Relaxed crystal structures

Zr2Ni2In (P4/mbm), relaxed in r2SCAN:
{"group": "P4/mbm", "cell": {"a": 7.178, "c": 3.323}, "sites": [["Zr", "4g", 0.1678, 0.6678, 0], ["Ni", "4h", 0.3751, 0.8751, 0.5], ["In", "2b", 0, 0, 0.5]]}

Zr5NiSb3 (P63/mcm), relaxed in r2SCAN:
{"group": "P6_3/mcm", "cell": {"a": 8.613, "c": 5.785}, "sites": [["Zr", "4d", "1/3", "2/3", 0], ["Zr", "6g", 0.2553, 0, 0.25], ["Ni", "2b", 0, 0, 0], ["Sb", "6g", 0.6115, 0, 0.25]]}

Ho5Ni2Bi (I4/mcm), relaxed in r2SCAN:
{"group": "I4/mcm", "cell": {"a": 7.623, "c": 13.315}, "sites": [["Ho", "4c", 0, 0, 0], ["Ho", "16l", 0.1552, 0.6552, 0.1334], ["Ni", "8h", 0.3678, 0.8678, 0], ["Bi", "4a", 0, 0, 0.25]]}

ZrNiSb (Pnma), relaxed in r2SCAN:
{"group": "Pnma", "cell": {"a": 6.757, "b": 4.154, "c": 7.609}, "sites": [["Zr", "4c", 0.0002, 0.25, 0.1935], ["Ni", "4c", 0.3196, 0.25, 0.9112], ["Sb", "4c", 0.2064, 0.25, 0.5923]]}

ZrNiSb (Pnma), relaxed in LDA:
{"group": "Pnma", "cell": {"a": 6.631, "b": 4.102, "c": 7.483}, "sites": [["Zr", "4c", 0.0001, 0.25, 0.1944], ["Ni", "4c", 0.3173, 0.25, 0.9121], ["Sb", "4c", 0.206, 0.25, 0.5923]]}

Zr2Ni (I4/mcm), relaxed in r2SCAN:
{"group": "I4/mcm", "cell": {"a": 6.473, "c": 5.246}, "sites": [["Zr", "8h", 0.1644, 0.6644, 0], ["Ni", "4a", 0, 0, 0.25]]}

Zr5CuBi3 (P63/mcm), relaxed in r2SCAN:
{"group": "P6_3/mcm", "cell": {"a": 8.778, "c": 5.907}, "sites": [["Zr", "4d", "1/3", "2/3", 0], ["Zr", "6g", 0.2582, 0, 0.25], ["Cu", "2b", 0, 0, 0], ["Bi", "6g", 0.6137, 0, 0.25]]}

Zr2Ni2Sn (P4/mbm), relaxed in r2SCAN:
{"group": "P4/mbm", "cell": {"a": 7.076, "c": 3.411}, "sites": [["Zr", "4g", 0.1693, 0.6693, 0], ["Ni", "4h", 0.3752, 0.8752, 0.5], ["Sn", "2b", 0, 0, 0.5]]}

ZrNiH (Cmcm), relaxed in r2SCAN:
{"group": "Cmcm", "cell": {"a": 3.354, "b": 10.476, "c": 3.91}, "sites": [["Zr", "4c", 0, 0.1416, 0.25], ["Ni", "4c", 0, 0.4313, 0.25], ["H", "4c", 0, 0.7687, 0.25]]}

Zr2NiP2 (P63/mmc), relaxed in r2SCAN:
{"group": "P6_3/mmc", "cell": {"a": 3.753, "c": 13.162}, "sites": [["Zr", "4f", "1/3", "2/3", 0.6102], ["Ni", "2b", 0, 0, 0.25], ["P", "2a", 0, 0, 0], ["P", "2c", "1/3", "2/3", 0.25]]}

ZrNiP2 (P4/nmm), relaxed in r2SCAN:
{"group": "P4/nmm", "origin": 2, "cell": {"a": 3.597, "c": 8.942}, "sites": [["Zr", "2c", 0.25, 0.25, 0.2695], ["Ni", "2a", 0.75, 0.25, 0], ["P", "2b", 0.75, 0.25, 0.5], ["P", "2c", 0.25, 0.25, 0.8469]]}

ZrNi2Al5 (I4/mmm), relaxed in r2SCAN:
{"group": "I4/mmm", "cell": {"a": 3.999, "c": 14.469}, "sites": [["Zr", "2a", 0, 0, 0], ["Ni", "4e", 0, 0, 0.2394], ["Al", "2b", 0, 0, 0.5], ["Al", "8g", 0, 0.5, 0.1483]]}

ZrNiGe (Pnma), relaxed in r2SCAN:
{"group": "Pnma", "cell": {"a": 6.56, "b": 3.879, "c": 7.328}, "sites": [["Zr", "4c", 0.0165, 0.25, 0.1914], ["Ni", "4c", 0.1395, 0.25, 0.5625], ["Ge", "4c", 0.2676, 0.25, 0.8873]]}
